Relaxed structures from a DFT study of a Si dangling bond (backed by two Si and one Ge) near the interface of HfO2/SiO2 on Si0.75Ge0.25(001) strained to Si

They can include metastable forms and reference structures, such as a clean host or a free molecule. Learned potentials proposed many of the starting structures, and made any amorphous part.

A reaction's end (Ge22H5Hf33O131Si100, net moment 1 μB), relaxed in r2SCAN:
291
Lattice="10.8885 0 0 0 10.8885 0 1.0626 -0.3853 38.1647" pbc="T T T"
O 2.822 2.775 0.079
O 8.288 8.146 0.124
Si 4.031 3.869 0.223
Si 9.457 9.277 0.198
Si 1.575 1.756 0.326
Si 1.977 7.062 0.293
Si 4.044 9.398 0.274
Si 7.186 6.987 0.397
Si 7.484 1.808 0.486
Si 9.121 3.579 0.482
Ge 2.804 0.064 1.539
Si 0.221 8.142 1.497
Si 8.494 0.057 1.634
Si 5.656 2.779 1.606
Si 3.05 5.513 1.637
Ge 5.563 8.187 1.62
Ge 8.281 5.397 1.73
Ge 10.933 2.761 1.76
Si 4.269 1.383 2.935
Ge 1.532 4.22 2.992
Si 9.783 6.797 2.96
Si 1.494 9.53 2.965
Ge 6.991 9.62 2.962
Si 6.892 4.099 3.13
Si 4.312 6.817 3.105
Si 9.742 1.302 3.171
Ge 8.371 8.166 4.341
Si 5.585 0.048 4.368
Ge 2.904 2.743 4.352
Si 8.32 2.722 4.423
Si 0.175 5.514 4.431
Si 2.885 8.208 4.364
Si 0.232 -0.038 4.465
Si 5.625 5.482 4.508
Si 6.947 1.377 5.746
Si 1.559 1.376 5.799
Si 4.229 4.117 5.776
Si 9.707 4.104 5.776
Si 7.014 6.836 5.822
Si 1.537 6.864 5.75
Si 9.705 9.531 5.763
Si 4.254 9.558 5.764
Ge 8.324 0.014 7.131
Ge 5.582 2.729 7.134
Si 2.932 0.05 7.163
Si 11.068 2.739 7.157
Ge 2.875 5.489 7.153
Si 8.38 5.475 7.171
Si 5.627 8.204 7.158
Ge 11.028 8.156 7.157
Si 9.701 1.38 8.524
Si 1.513 4.114 8.544
Ge 6.971 4.119 8.543
Si 4.286 6.828 8.534
Ge 1.514 9.583 8.53
Si 4.263 1.385 8.574
Si 9.691 6.809 8.594
Si 6.976 9.547 8.554
Si 5.66 0.047 9.921
Si 10.988 0.014 9.917
Si 2.919 2.801 9.893
Si 5.601 5.477 9.935
Si 11.061 5.456 9.944
Ge 2.905 8.174 9.924
Si 8.326 8.195 9.935
Ge 8.325 2.696 9.963
Si 1.508 1.419 11.124
Si 4.295 9.593 11.235
Si 4.284 4.12 11.349
Si 9.664 4.133 11.285
Si 1.529 6.811 11.325
Si 6.947 6.85 11.283
Si 6.968 1.331 11.417
Si 9.644 9.547 11.363
Ge 2.9 0.115 12.494
Ge 11.032 2.69 12.546
Si 2.958 5.541 12.694
Ge 8.294 5.495 12.696
Ge 5.559 8.2 12.665
Si 11.057 8.184 12.674
Si 8.29 -0.044 12.839
Si 5.631 2.739 12.76
Ge 1.55 4.086 13.891
Si 1.605 9.593 13.871
Si 4.264 1.309 14.045
Si 9.753 1.337 14.05
Si 9.704 6.866 14.077
Si 6.961 4.107 14.164
Si 4.211 6.915 14.186
Ge 7.287 9.906 14.89
Si 2.628 2.492 15.216
Si 10.904 5.238 15.227
Si 0.517 0.178 15.305
Si 8.706 2.989 15.323
Si 3.217 8.753 15.337
Si 5.829 5.772 15.444
Si 4.98 10.425 15.466
O 1.556 1.37 15.746
Si 8.257 7.849 15.676
O 9.807 4.127 15.796
H 7.926 0.036 15.87
O 7.032 6.793 15.854
H 0.78 5.853 16.334
O 3.093 3.271 16.567
O 8.192 2.241 16.679
O 11.166 10.244 16.716
O 2.442 8.639 16.815
O 5.127 5.411 16.875
O 5.097 0.046 17.038
O 8.914 7.987 17.175
H 4.362 0.523 17.438
Si 1.258 9.356 17.683
Si 2.633 3.345 18.115
O 6.515 3.581 18.087
Si 7.886 2.724 18.188
O 10.1 5.871 18.209
O 1.108 3.923 18.252
Si 5.335 4.664 18.284
Si 9.817 7.452 18.407
O 11.225 8.247 18.413
O 2.752 1.849 18.715
O 9.27 3.437 18.692
O 3.855 4.192 18.79
Si 10.554 4.446 18.845
O 1.962 10.258 18.832
O 7.466 1.504 19.136
O 5.938 5.602 19.462
Si 2.092 0.742 19.686
O 9.025 7.69 19.83
O 0.607 1.303 20.053
O 6.71 10.055 20.149
Si 7.567 0.535 20.411
O 10.783 4.691 20.416
O 9.169 0.256 20.58
O 2.957 0.551 21.03
Si 6.399 5.188 20.965
Si 10.422 1.032 21.211
O 7.849 4.533 21.221
Si 9.211 7.971 21.417
Hf 6.019 8.789 21.469
O 5.301 4.148 21.593
O 6.4 6.651 21.685
O 7.116 1.189 21.812
O 3.264 5.742 21.823
O 10.371 8.949 21.766
Hf 9.726 4.449 21.999
O 4.168 8.215 22.049
O 10.042 2.403 22.068
O 7.868 8.554 22.236
O 2.868 3.123 22.316
Si 3.902 4.349 22.348
O 9.345 6.565 22.275
O 1.565 7.688 22.305
O 11.083 0.275 22.486
Si 3.027 7.171 22.529
O 5.411 10.262 22.734
Hf 3.162 1.02 22.946
O 11.301 4.798 23.313
Hf 0.711 9.223 23.288
O 2.604 9.941 23.447
Hf 7.587 6.621 23.509
Hf 6.595 0.833 23.694
O 4.917 1.939 23.738
O 1.608 1.803 23.897
O 3.851 4.58 24.007
O 6.477 4.988 23.983
Hf 10.45 1.526 24.114
O 8.867 4.845 24.12
O 8.423 1.966 24.173
O 3.355 7.188 24.206
O 5.888 7.596 24.215
Hf 1.857 3.816 24.337
Hf 4.453 9.176 24.284
O 11.474 7.813 24.818
Hf 10.437 6.02 24.894
O 10.645 10.587 24.887
O 8.739 7.44 24.957
Hf 5.045 5.903 25.147
O 6.23 10.131 25.051
O 3.725 0.323 25.216
Hf 7.511 3.588 25.177
O 11.009 3.054 25.418
O 1.386 5.465 25.63
O 6.589 1.654 25.706
Hf 4.549 2.181 25.877
O 2.726 2.997 26.062
O 5.594 3.993 26.094
Hf 2.164 7.302 26.17
O 3.721 8.758 26.186
O 6.707 6.253 26.485
O 3.765 6.007 26.669
O 8.609 9.754 26.683
O 9.798 5.978 26.77
Hf 6.826 -0.261 26.916
Hf 8.303 7.57 26.948
Hf 10.528 10.405 26.945
O 1.461 0.759 27.005
O 1.285 9.103 27.026
O 8.001 3.74 27.07
Hf 3.025 10.458 27.061
O 9.928 1.436 27.192
Hf 0.943 2.698 27.316
O 4.695 0.876 27.511
O 6.497 8.801 27.716
Hf 6.513 4.899 28.054
O 1.95 6.888 28.23
O 9.976 7.928 28.182
O 7.269 1.115 28.352
O 10.394 3.895 28.361
Hf 8.881 2.477 28.537
O 2.242 3.774 28.479
O 4.906 3.655 28.617
Hf 3.383 5.454 28.653
O 8.027 6.154 28.709
Hf 9.96 5.836 28.91
O 5.227 6.373 29.008
O 2.773 9.705 29.024
O 10.622 10.318 29.029
Hf 0.837 8.495 29.135
Hf 5.598 1.864 29.362
O 0.923 1.849 29.503
Hf 5.762 8.314 29.546
O 7.299 3.45 29.562
O 5.409 10.47 29.819
O 3.727 1.492 30.053
O 11.072 6.919 30.273
O 9.278 1.864 30.433
Hf 2.354 2.952 30.358
O 2.902 5.097 30.539
O 7.379 8.189 30.521
Hf 10.897 0.472 30.741
Hf 3.605 10.348 30.677
O 9.533 4.651 30.89
O 4.398 8.455 31.046
O 0.916 9.345 31.044
O 5.846 2.489 31.395
Hf 7.925 3.227 31.552
O 1.943 0.841 31.756
O 1.048 3.672 31.808
Si 10.569 4.488 32.109
Si 7.704 8.386 32.091
O 3.494 3.363 32.227
O 7.064 4.913 32.221
Hf 11.157 7.852 32.297
O 9.875 0.074 32.432
O 2.384 7.197 32.416
O 9.164 7.823 32.357
O 7.456 9.933 32.465
Hf 2.506 5.168 32.614
Si 4.826 2.585 32.669
O 7.8 1.687 32.782
O 11.226 5.797 32.779
O 6.49 7.573 32.904
O 3.205 9.822 32.857
O 4.256 1.101 33.041
Si 8.402 0.227 33.075
Si 2.742 0.46 33.145
O 4.713 5.926 33.09
Hf 4.045 7.935 33.115
O 9.741 3.572 33.205
Si 6.362 5.92 33.236
O 5.43 3.309 34.001
O 11.185 8.71 34.086
O 1.912 0.767 34.459
O 2.426 5.173 34.576
O 8.251 0.047 34.7
O 7.171 5.821 34.65
Si 9.961 3.42 34.868
O 3.404 7.586 34.972
O 11.49 2.872 35.202
O 8.77 2.492 35.407
O 9.622 4.9 35.409
O 9.244 7.455 35.39
O 3.471 2.53 35.476
Si 5.098 2.785 35.527
Si 10.742 8.125 35.516
Si 1.938 1.951 35.578
Si 8.473 6.046 35.607
Si 2.424 6.426 35.596
Si 7.788 1.224 35.705
O 6.175 1.55 35.659
O 11.805 6.96 35.875
O 5.429 3.78 36.78
O 10.798 9.199 36.765
O 1.837 1.264 37.041
O 2.827 5.852 37.067
O 7.856 5.972 37.107
O 8.106 0.761 37.211
H 5.756 9.586 37.231
H 10.683 3.628 37.329
O 3.989 7.916 37.966

A reaction's end (Ge22H5Hf33O131Si100, net moment 1 μB), relaxed in r2SCAN:
291
Lattice="10.8885 0 0 0 10.8885 0 1.0626 -0.3853 38.1647" pbc="T T T"
O 2.842 2.755 0.068
O 8.31 8.125 0.117
Si 4.047 3.853 0.22
Si 9.474 9.261 0.199
Si 1.592 1.74 0.321
Si 1.996 7.048 0.291
Si 4.068 9.378 0.275
Si 7.204 6.971 0.397
Si 7.5 1.793 0.483
Si 9.14 3.561 0.48
Ge 2.823 0.046 1.534
Si 0.241 8.127 1.495
Si 8.511 0.04 1.63
Si 5.674 2.763 1.603
Si 3.067 5.495 1.633
Ge 5.585 8.169 1.624
Ge 8.3 5.379 1.728
Ge 0.065 2.743 1.758
Si 4.29 1.363 2.931
Ge 1.555 4.198 2.991
Si 9.806 6.778 2.956
Si 1.517 9.511 2.964
Ge 7.017 9.601 2.963
Si 6.913 4.079 3.128
Si 4.333 6.794 3.104
Si 9.764 1.282 3.168
Ge 8.399 8.147 4.342
Si 5.608 0.027 4.364
Ge 2.929 2.723 4.351
Si 8.341 2.7 4.421
Si 0.198 5.494 4.428
Si 2.908 8.187 4.362
Si 5.646 5.459 4.508
Si 0.254 10.83 4.463
Si 6.97 1.352 5.744
Si 1.563 6.84 5.748
Si 1.585 1.353 5.797
Si 4.254 4.091 5.78
Si 9.73 4.082 5.772
Si 7.038 6.817 5.817
Si 4.281 9.534 5.76
Si 9.737 9.506 5.769
Ge 8.347 -0.012 7.129
Ge 5.606 2.699 7.137
Si 2.962 0.027 7.159
Si 0.204 2.718 7.152
Ge 2.901 5.468 7.155
Si 8.405 5.458 7.164
Ge 11.066 8.133 7.164
Si 5.651 8.18 7.158
Si 9.729 1.354 8.515
Si 1.538 4.09 8.541
Ge 6.994 4.101 8.529
Si 4.312 6.804 8.54
Ge 1.568 9.551 8.536
Si 4.288 1.354 8.581
Si 9.719 6.785 8.592
Si 7 9.52 8.556
Si 5.683 0.01 9.931
Si 11.029 -0.014 9.897
Ge 8.354 2.684 9.941
Si 2.94 2.775 9.894
Si 5.628 5.447 9.933
Si 11.091 5.433 9.943
Si 8.351 8.165 9.935
Ge 2.961 8.161 9.954
Si 1.538 1.379 11.122
Si 9.697 4.097 11.278
Si 1.558 6.789 11.323
Si 6.978 6.805 11.277
Si 4.367 9.548 11.295
Si 9.69 9.525 11.34
Si 6.997 1.327 11.389
Si 4.303 4.094 11.35
Ge 2.942 0.092 12.506
Ge 11.05 2.644 12.54
Si 2.974 5.513 12.698
Ge 8.326 5.455 12.685
Si 11.085 8.163 12.672
Si 8.338 -0.039 12.788
Si 5.654 2.71 12.757
Ge 5.675 8.171 12.753
Ge 1.561 4.051 13.882
Si 1.627 9.577 13.869
Si 4.291 1.297 14.072
Si 9.762 1.306 14.066
Si 9.738 6.827 14.07
Si 6.978 4.083 14.157
Si 4.227 6.889 14.186
Ge 7.041 9.508 14.341
Si 2.645 2.478 15.222
Si 10.916 5.194 15.226
Si 0.539 0.161 15.295
Si 8.706 2.957 15.322
Si 3.247 8.749 15.332
Si 5.027 10.354 15.329
Si 5.835 5.739 15.442
Si 8.25 7.812 15.621
O 1.574 1.352 15.744
O 9.814 4.088 15.804
O 7.055 6.734 15.889
H 0.793 5.804 16.336
O 3.068 3.276 16.578
O 8.178 2.195 16.673
O 11.177 10.237 16.709
O 2.47 8.644 16.815
O 5.116 5.379 16.866
O 8.898 8.049 17.122
O 5.098 0.785 17.536
Si 1.27 9.349 17.668
H 4.276 1.048 17.977
Si 2.608 3.367 18.119
O 6.533 3.595 18.107
H 5.655 0.39 18.218
Si 7.887 2.72 18.172
O 10.042 5.891 18.174
O 1.092 3.961 18.257
Si 5.33 4.656 18.282
Si 9.79 7.483 18.359
O 11.22 8.237 18.379
O 2.7 1.869 18.736
O 9.268 3.437 18.674
O 3.851 4.179 18.798
Si 10.524 4.479 18.824
O 1.95 10.253 18.836
O 7.475 1.497 19.132
O 5.914 5.613 19.456
Si 2.049 0.737 19.69
O 9.007 7.734 19.79
O 0.559 1.285 20.047
O 6.643 10.101 20.124
Si 7.545 0.553 20.428
O 10.746 4.733 20.395
O 9.133 0.242 20.616
O 2.924 0.559 21.031
Si 6.382 5.2 20.955
Si 10.392 1.033 21.221
O 7.83 4.542 21.214
Si 9.196 7.99 21.383
Hf 5.995 8.802 21.46
O 5.288 4.158 21.59
O 6.384 6.666 21.674
O 7.08 1.218 21.813
O 3.25 5.751 21.816
O 10.365 8.952 21.75
Hf 9.711 4.464 21.986
O 4.15 8.224 22.029
O 10.025 2.414 22.062
O 9.318 6.581 22.24
O 7.853 8.581 22.199
O 2.856 3.132 22.315
Si 3.89 4.359 22.343
O 1.552 7.694 22.302
O 11.059 0.281 22.494
Si 3.014 7.179 22.521
O 5.398 10.27 22.731
Hf 3.144 1.029 22.948
O 11.288 4.809 23.303
Hf 0.695 9.228 23.282
O 2.589 9.948 23.443
Hf 7.577 6.635 23.492
Hf 6.578 0.844 23.701
O 4.901 1.949 23.74
O 1.592 1.812 23.893
O 3.838 4.594 24.001
O 6.469 5.005 23.971
Hf 10.435 1.535 24.12
O 8.856 4.86 24.105
O 8.408 1.975 24.167
O 3.347 7.202 24.197
O 5.878 7.612 24.201
Hf 1.844 3.826 24.329
Hf 4.438 9.188 24.283
O 11.462 7.821 24.814
Hf 10.426 6.027 24.889
O 8.729 7.449 24.944
O 10.633 10.594 24.888
Hf 5.037 5.915 25.138
O 6.216 10.141 25.05
O 3.712 0.331 25.211
Hf 7.5 3.602 25.168
O 10.997 3.068 25.414
O 1.377 5.474 25.621
O 6.578 1.665 25.703
Hf 4.538 2.191 25.88
O 2.715 3.005 26.054
O 5.585 4.004 26.08
Hf 2.155 7.309 26.165
O 3.713 8.765 26.183
O 6.699 6.26 26.475
O 3.757 6.015 26.66
O 8.598 9.761 26.678
O 9.787 5.985 26.762
Hf 6.813 -0.257 26.918
Hf 8.295 7.577 26.94
Hf 10.518 10.41 26.944
O 1.452 0.766 26.999
O 1.277 9.109 27.022
O 7.994 3.747 27.059
Hf 3.015 10.464 27.06
O 9.921 1.443 27.184
Hf 0.936 2.705 27.313
O 4.689 0.876 27.506
O 6.491 8.801 27.71
Hf 6.507 4.904 28.045
O 1.943 6.894 28.224
O 9.969 7.934 28.174
O 7.264 1.121 28.346
O 10.387 3.903 28.354
Hf 8.874 2.484 28.531
O 2.238 3.779 28.472
O 4.902 3.653 28.6
Hf 3.375 5.46 28.646
O 8.019 6.162 28.701
Hf 9.951 5.842 28.906
O 5.221 6.374 28.999
O 2.765 9.711 29.021
O 10.616 10.323 29.025
Hf 0.829 8.5 29.132
Hf 5.596 1.869 29.358
O 0.92 1.855 29.496
Hf 5.761 8.313 29.543
O 7.295 3.458 29.554
O 5.408 10.47 29.809
O 3.726 1.495 30.045
O 11.066 6.923 30.265
O 9.275 1.869 30.424
Hf 2.352 2.955 30.352
O 2.903 5.098 30.531
O 7.377 8.186 30.518
Hf 10.896 0.477 30.738
Hf 3.606 10.35 30.672
O 9.532 4.655 30.884
O 4.397 8.455 31.038
O 0.909 9.348 31.039
O 5.845 2.494 31.387
Hf 7.924 3.231 31.548
O 1.942 0.843 31.748
O 1.047 3.674 31.8
Si 10.569 4.49 32.104
Si 7.704 8.388 32.088
O 3.494 3.364 32.221
O 7.064 4.916 32.217
Hf 11.157 7.855 32.297
O 9.874 0.079 32.425
O 2.385 7.198 32.409
O 9.164 7.826 32.353
O 7.455 9.936 32.456
Hf 2.506 5.169 32.61
Si 4.825 2.586 32.664
O 7.797 1.689 32.774
O 11.226 5.798 32.772
O 3.204 9.822 32.848
O 6.49 7.576 32.903
O 4.256 1.099 33.026
Si 8.399 0.23 33.069
Si 2.742 0.461 33.138
O 4.714 5.927 33.085
Hf 4.044 7.935 33.114
O 9.743 3.571 33.198
Si 6.364 5.922 33.235
O 5.434 3.305 33.995
O 11.187 8.708 34.084
O 1.915 0.765 34.453
O 2.43 5.171 34.569
O 7.174 5.82 34.647
O 8.252 0.044 34.691
Si 9.966 3.416 34.863
O 3.405 7.584 34.966
O 11.495 2.868 35.194
O 8.774 2.487 35.399
O 9.627 4.896 35.402
O 9.248 7.451 35.385
O 3.477 2.527 35.467
Si 5.104 2.78 35.523
Si 10.746 8.119 35.515
Si 1.944 1.947 35.575
Si 8.478 6.042 35.605
Si 2.427 6.421 35.594
Si 7.793 1.219 35.703
O 6.181 1.545 35.651
O 11.808 6.952 35.867
O 5.439 3.773 36.775
O 10.809 9.191 36.764
O 1.848 1.257 37.035
O 2.834 5.845 37.061
O 7.865 5.962 37.105
O 8.117 0.753 37.204
H 5.783 9.566 37.232
H 10.698 3.61 37.325
O 4.016 7.895 37.962

A reaction's end (Ge22H5Hf33O131Si100, net moment 1 μB), relaxed in r2SCAN:
291
Lattice="10.8885 0 0 0 10.8885 0 1.0626 -0.3853 38.1647" pbc="T T T"
O 2.859 2.758 0.116
Si 4.065 3.858 0.208
O 8.329 8.129 0.156
Si 9.494 9.264 0.177
Si 1.606 1.743 0.319
Si 2.016 7.048 0.264
Si 4.092 9.386 0.265
Si 7.221 6.971 0.385
Si 7.519 1.794 0.462
Si 9.164 3.565 0.469
Ge 2.846 0.048 1.538
Si 0.266 8.132 1.484
Si 8.534 0.047 1.623
Si 5.699 2.769 1.599
Si 3.085 5.502 1.628
Ge 5.607 8.175 1.626
Ge 8.322 5.377 1.727
Ge 0.079 2.748 1.767
Si 4.317 1.368 2.922
Si 9.83 6.782 2.939
Ge 1.576 4.205 2.981
Si 1.537 9.511 2.958
Ge 7.04 9.609 2.953
Si 6.934 4.082 3.126
Si 4.35 6.799 3.097
Si 9.78 1.284 3.168
Ge 8.423 8.15 4.339
Si 5.633 0.034 4.37
Ge 2.952 2.728 4.351
Si 8.363 2.704 4.425
Si 0.216 5.497 4.429
Si 2.928 8.191 4.364
Si 5.667 5.465 4.505
Si 0.277 10.833 4.461
Si 6.996 1.357 5.749
Si 1.585 6.84 5.745
Si 1.607 1.357 5.79
Si 4.278 4.096 5.774
Si 9.753 4.085 5.771
Si 7.061 6.82 5.809
Si 4.305 9.538 5.757
Si 9.761 9.508 5.762
Ge 8.376 -0.013 7.138
Ge 5.631 2.71 7.146
Si 2.985 0.032 7.159
Si 0.23 2.72 7.154
Ge 2.923 5.467 7.162
Si 8.427 5.461 7.165
Ge 11.086 8.135 7.168
Si 5.678 8.184 7.159
Si 9.759 1.357 8.518
Si 1.562 4.088 8.546
Ge 7.019 4.112 8.536
Si 4.34 6.807 8.535
Ge 1.591 9.554 8.529
Si 4.312 1.358 8.577
Si 9.74 6.785 8.591
Si 7.027 9.519 8.558
Si 5.709 0.016 9.931
Si 11.06 -0.014 9.913
Si 2.971 2.777 9.903
Si 11.112 5.432 9.947
Si 8.378 8.164 9.947
Ge 8.376 2.683 9.952
Si 5.653 5.46 9.954
Ge 2.981 8.161 9.953
Si 1.582 1.374 11.13
Si 9.716 4.1 11.28
Si 1.582 6.788 11.316
Si 7.004 6.816 11.302
Si 4.393 9.545 11.279
Si 9.716 9.523 11.345
Si 7.018 1.326 11.396
Si 4.334 4.095 11.358
Ge 2.983 0.083 12.529
Ge 11.076 2.638 12.545
Ge 8.343 5.441 12.72
Si 2.997 5.516 12.699
Si 11.115 8.156 12.678
Si 8.351 -0.053 12.793
Si 5.683 2.714 12.776
Ge 5.693 8.187 12.768
Ge 1.583 4.053 13.868
Si 1.67 9.558 13.874
Si 9.79 1.286 14.043
Si 4.317 1.308 14.092
Si 9.77 6.82 14.072
Si 6.999 4.067 14.197
Si 4.245 6.893 14.184
Ge 7.051 9.519 14.362
Si 2.652 2.486 15.238
Si 10.948 5.184 15.24
Si 0.56 0.142 15.295
Si 8.744 2.91 15.342
Si 3.275 8.744 15.375
Si 5.844 5.745 15.471
Si 5.08 10.417 15.47
Si 8.28 7.814 15.618
O 1.576 1.352 15.705
O 9.85 4.06 15.765
O 7.089 6.731 15.847
H 0.843 5.792 16.331
O 3.038 3.313 16.563
O 8.265 2.097 16.668
O 11.197 10.214 16.686
O 2.481 8.636 16.824
O 5.095 5.458 16.879
O 5.292 0.125 16.98
O 8.927 8.081 17.09
Si 1.283 9.35 17.692
H 5.577 10.476 17.73
O 6.472 3.519 17.771
Si 7.847 2.72 18.122
Si 2.582 3.374 18.126
O 10.048 5.905 18.093
O 1.064 3.987 18.223
Si 5.34 4.593 18.232
Si 9.796 7.484 18.347
O 11.231 8.229 18.363
O 9.2 3.507 18.591
O 2.64 1.89 18.718
O 3.852 4.178 18.762
Si 10.49 4.498 18.8
O 1.949 10.27 18.825
O 7.383 1.634 19.186
O 6.071 5.364 19.428
H 5.365 8.015 19.515
Si 2.025 0.762 19.687
O 8.999 7.719 19.744
O 11.402 1.267 20.017
O 6.578 10.229 20.169
O 10.689 4.752 20.361
Si 7.477 0.644 20.465
O 9.072 0.318 20.585
O 2.868 0.582 21.032
Si 6.378 5.084 20.99
Si 10.355 1.047 21.211
Hf 5.872 8.654 21.151
O 7.821 4.452 21.3
Si 9.138 7.986 21.35
O 5.242 4.083 21.596
O 6.306 6.568 21.65
O 10.3 8.949 21.736
O 3.295 5.795 21.815
O 7.062 1.315 21.858
Hf 9.709 4.474 22.01
O 10.039 2.436 22.058
O 7.736 8.515 22.052
O 9.284 6.579 22.205
O 4.169 8.298 22.171
O 2.81 3.161 22.33
O 1.565 7.74 22.264
Si 3.864 4.37 22.362
O 10.991 0.274 22.482
Si 3.011 7.204 22.548
O 5.04 10.589 22.778
Hf 3.207 0.994 22.945
O 11.292 4.834 23.302
Hf 0.653 9.236 23.27
Hf 7.528 6.663 23.452
O 2.505 9.981 23.515
Hf 6.464 0.896 23.692
O 4.863 2.114 23.831
O 1.583 1.794 23.906
O 3.801 4.63 24.013
O 6.454 5.019 23.976
Hf 10.426 1.537 24.108
O 8.847 4.868 24.094
O 8.402 2.01 24.19
O 3.308 7.198 24.215
O 5.862 7.602 24.234
Hf 4.451 9.22 24.231
Hf 1.832 3.8 24.318
O 11.435 7.819 24.794
Hf 10.411 6.025 24.886
O 8.699 7.447 24.926
O 10.602 10.594 24.886
O 6.267 10.121 24.961
Hf 5.021 5.93 25.142
O 3.741 0.37 25.247
Hf 7.499 3.612 25.152
O 10.974 3.085 25.412
O 1.351 5.482 25.637
O 6.554 1.653 25.727
Hf 4.522 2.236 25.928
O 2.685 3.029 26.075
O 5.586 4.032 26.101
Hf 2.139 7.321 26.136
O 3.692 8.784 26.149
O 6.679 6.274 26.502
O 3.74 6.029 26.67
O 8.586 9.752 26.681
O 9.745 5.983 26.759
Hf 6.804 -0.245 26.857
Hf 8.272 7.575 26.917
Hf 10.506 10.413 26.926
O 1.436 0.772 27.005
O 1.255 9.109 27.014
Hf 3.012 10.47 27.031
O 7.976 3.738 27.063
O 9.911 1.445 27.182
Hf 0.913 2.714 27.291
O 4.682 0.863 27.541
O 6.449 8.827 27.696
Hf 6.482 4.893 28.037
O 1.919 6.896 28.223
O 9.954 7.923 28.174
O 7.258 1.088 28.343
O 10.363 3.897 28.361
Hf 8.849 2.475 28.513
O 2.206 3.79 28.485
O 4.88 3.616 28.587
Hf 3.344 5.472 28.631
O 7.999 6.143 28.717
Hf 9.927 5.843 28.887
O 5.196 6.368 29.008
O 2.762 9.692 29.003
O 10.601 10.319 29.026
Hf 0.816 8.498 29.11
Hf 5.581 1.828 29.345
O 0.911 1.851 29.52
Hf 5.744 8.316 29.52
O 7.268 3.432 29.558
O 5.385 10.463 29.846
O 3.709 1.48 30.069
Hf 2.351 2.953 30.343
O 11.043 6.926 30.273
O 9.253 1.857 30.426
O 2.902 5.103 30.54
O 7.361 8.2 30.509
Hf 10.88 0.476 30.723
Hf 3.566 10.333 30.661
O 9.513 4.636 30.906
O 4.379 8.438 31.04
O 0.928 9.345 31.03
O 5.839 2.468 31.401
Hf 7.909 3.212 31.525
O 1.932 0.831 31.774
O 1.047 3.675 31.804
Si 10.563 4.481 32.108
Si 7.693 8.396 32.073
O 3.49 3.362 32.232
O 7.067 4.901 32.23
Hf 11.147 7.847 32.257
O 9.872 0.067 32.432
O 2.373 7.194 32.417
O 9.154 7.841 32.356
O 7.441 9.94 32.465
Hf 2.495 5.165 32.588
Si 4.819 2.579 32.664
O 7.805 1.697 32.807
O 11.214 5.795 32.778
O 6.491 7.573 32.898
O 3.212 9.817 32.868
Si 8.399 0.228 33.065
Si 2.741 0.453 33.148
O 4.247 1.111 33.086
O 4.717 5.923 33.095
Hf 4.046 7.931 33.083
O 9.767 3.558 33.226
Si 6.365 5.921 33.226
O 5.432 3.305 34.002
O 11.2 8.69 34.076
O 1.921 0.755 34.478
O 2.424 5.161 34.57
O 8.259 0.037 34.698
O 7.179 5.825 34.651
Si 9.978 3.412 34.87
O 3.416 7.585 34.971
O 11.502 2.866 35.239
O 8.796 2.482 35.44
O 9.632 4.886 35.433
O 9.261 7.446 35.409
O 3.484 2.525 35.516
Si 5.11 2.778 35.515
Si 10.765 8.109 35.496
Si 1.952 1.943 35.579
Si 8.485 6.038 35.593
Si 2.44 6.421 35.57
Si 7.803 1.216 35.693
O 6.192 1.55 35.678
O 11.826 6.957 35.902
O 5.448 3.773 36.78
O 10.814 9.192 36.757
O 1.857 1.254 37.056
O 2.858 5.842 37.052
O 7.871 5.967 37.109
O 8.118 0.74 37.209
H 5.811 9.577 37.229
H 10.752 3.64 37.338
O 4.042 7.9 37.973
